Relaxed structures from a DFT study of a free-standing (110) film of 8 cation layers cut from polar orthorhombic (Pca21) ZrO2; polar axis c, 1×2 cell, bare

They can include metastable forms, forms that only their symmetry keeps from distorting, and reference structures, such as a clean host or a free molecule. Many lattices were held, and may come from another functional. Learned potentials proposed many of the starting structures, and made any amorphous part.

A film (64 O and 32 Zr atoms), relaxed in r2SCAN+rVV10:
96
Lattice="5.0847 0 0 0 14.6195 0 0 0 27.1" pbc="T T F"
O 2.886 0.875 7.018
O 0.031 5.27 6.986
O 2.886 8.184 7.018
O 0.031 12.579 6.986
O 2.484 5.384 7.185
O 2.484 12.694 7.185
Zr 1.221 3.682 7.423
Zr 1.221 10.992 7.423
O 0.384 1.767 7.528
Zr 1.315 7.06 7.455
O 0.384 9.076 7.528
Zr 1.315 14.369 7.455
O 3.029 3.278 8.329
O 3.029 10.588 8.329
Zr 3.762 1.433 8.774
Zr 3.787 5.257 8.752
Zr 3.762 8.743 8.774
Zr 3.787 12.567 8.752
O 5.055 6.951 9.086
O 5.055 14.261 9.086
O 0.486 4.073 9.201
O 2.493 7.022 9.21
O 0.486 11.383 9.201
O 2.493 14.332 9.21
O 5.062 1.783 10.589
O 3.074 4.666 10.628
O 5.062 9.093 10.589
O 3.074 11.976 10.628
O 2.515 1.891 10.726
O 2.515 9.201 10.726
Zr 1.219 0.075 10.901
Zr 1.219 7.385 10.901
Zr 1.262 3.554 11.056
Zr 1.262 10.864 11.056
O 0.537 5.544 11.486
O 0.537 12.853 11.486
O 3.083 7.06 11.949
O 3.083 14.37 11.949
Zr 3.787 1.712 12.429
Zr 3.787 9.022 12.429
Zr 3.783 5.248 12.548
Zr 3.783 12.558 12.548
O 5.065 3.394 12.739
O 5.065 10.704 12.739
O 0.536 0.638 12.819
O 2.524 3.52 12.846
O 0.536 7.947 12.819
O 2.524 10.83 12.846
O 3.079 1.152 14.281
O 5.066 5.58 14.254
O 3.079 8.462 14.281
O 5.066 12.89 14.254
O 2.523 5.706 14.361
O 2.523 13.016 14.361
Zr 1.24 3.852 14.551
Zr 1.24 11.162 14.551
Zr 1.245 0.078 14.671
Zr 1.245 7.388 14.671
O 0.541 2.04 15.151
O 0.541 9.35 15.151
O 3.08 3.556 15.613
O 3.08 10.866 15.613
Zr 3.805 5.546 16.043
Zr 3.805 12.855 16.043
Zr 3.762 1.715 16.199
Zr 3.762 9.025 16.199
O 5.058 7.209 16.374
O 5.058 14.519 16.374
O 2.519 0.007 16.511
O 0.532 4.435 16.472
O 2.519 7.317 16.511
O 0.532 11.744 16.472
O 5.036 2.078 17.89
O 3.03 5.027 17.898
O 5.036 9.388 17.89
O 3.03 12.336 17.898
O 2.514 2.15 18.015
O 2.514 9.459 18.015
Zr 1.221 0.358 18.326
Zr 1.246 3.843 18.347
Zr 1.221 7.668 18.326
Zr 1.246 11.153 18.347
O 0.488 5.822 18.771
O 0.488 13.132 18.771
O 2.928 0.024 19.571
Zr 3.859 2.041 19.645
O 2.928 7.334 19.571
Zr 3.859 9.351 19.645
Zr 3.764 5.418 19.676
Zr 3.764 12.728 19.676
O 5.027 3.717 19.915
O 5.027 11.026 19.915
O 0.345 0.917 20.082
O 2.574 3.831 20.114
O 0.345 8.227 20.082
O 2.574 11.141 20.114

A film (64 O and 32 Zr atoms), relaxed in r2SCAN+rVV10:
96
Lattice="5.0847 0 0 0 14.6195 0 0 0 27.2" pbc="T T F"
O 0.042 5.267 7.026
O 0.042 12.575 7.024
O 2.897 0.872 7.056
O 2.897 8.179 7.057
O 2.495 5.381 7.221
O 2.495 12.69 7.225
Zr 1.233 3.678 7.464
Zr 1.325 7.056 7.494
Zr 1.231 10.988 7.463
Zr 1.328 14.365 7.492
O 0.396 1.764 7.566
O 0.395 9.071 7.569
O 3.041 3.275 8.368
O 3.04 10.584 8.367
Zr 3.776 1.428 8.814
Zr 3.799 5.254 8.788
Zr 3.771 8.739 8.814
Zr 3.799 12.562 8.793
O 5.065 6.949 9.126
O 5.069 14.256 9.123
O 0.499 4.072 9.242
O 2.502 7.017 9.249
O 0.496 11.377 9.24
O 2.507 14.328 9.247
O 5.08 1.779 10.622
O 5.064 9.089 10.635
O 3.089 4.663 10.666
O 3.082 11.971 10.667
O 2.532 1.888 10.763
O 2.519 9.197 10.763
Zr 1.235 0.068 10.938
Zr 1.226 7.383 10.939
Zr 1.278 3.548 11.093
Zr 1.267 10.862 11.098
O 0.554 5.542 11.526
O 0.547 12.849 11.525
O 3.094 7.06 11.983
O 3.101 14.366 11.985
Zr 3.807 1.708 12.464
Zr 3.788 9.019 12.468
Zr 3.798 5.247 12.579
Zr 3.789 12.55 12.593
O 0 3.393 12.773
O 5.068 10.697 12.781
O 0.561 0.642 12.852
O 2.546 3.518 12.885
O 0.538 7.94 12.865
O 2.524 10.82 12.88
O 3.112 1.157 14.318
O 5.076 5.568 14.294
O 3.073 8.441 14.331
O 5.076 12.892 14.284
O 2.53 5.71 14.383
O 2.529 13.019 14.393
Zr 1.27 3.852 14.585
Zr 1.24 11.162 14.593
Zr 1.269 0.076 14.703
Zr 1.237 7.385 14.718
O 0.576 2.045 15.181
O 0.551 9.347 15.207
O 3.108 10.877 15.593
O 3.115 3.555 15.676
Zr 3.815 5.551 16.055
Zr 3.806 12.849 16.086
Zr 3.821 1.699 16.237
Zr 3.736 9.035 16.228
O 5.006 7.223 16.39
O 0.001 14.504 16.398
O 2.547 0.015 16.537
O 0.638 4.478 16.513
O 0.513 11.732 16.507
O 2.47 7.292 16.608
O 0.064 2.057 17.904
O 2.447 9.528 17.897
O 2.967 12.354 17.923
O 3.326 5.007 17.968
O 4.949 9.405 18.002
O 2.631 2.115 18.051
Zr 1.467 3.843 18.316
Zr 1.104 7.727 18.348
Zr 1.272 0.332 18.367
Zr 1.111 11.156 18.429
O 0.426 13.124 18.817
O 0.935 5.779 18.899
O 2.971 0.046 19.628
O 4.263 7.435 19.618
Zr 3.978 2.04 19.674
Zr 4.11 5.355 19.721
Zr 3.533 9.378 19.656
Zr 3.687 12.731 19.713
O 0.189 3.674 19.9
O 4.848 10.978 20.01
O 0.428 0.889 20.126
O 1.805 8.39 20.064
O 2.394 11.219 20.116
O 2.825 3.797 20.176
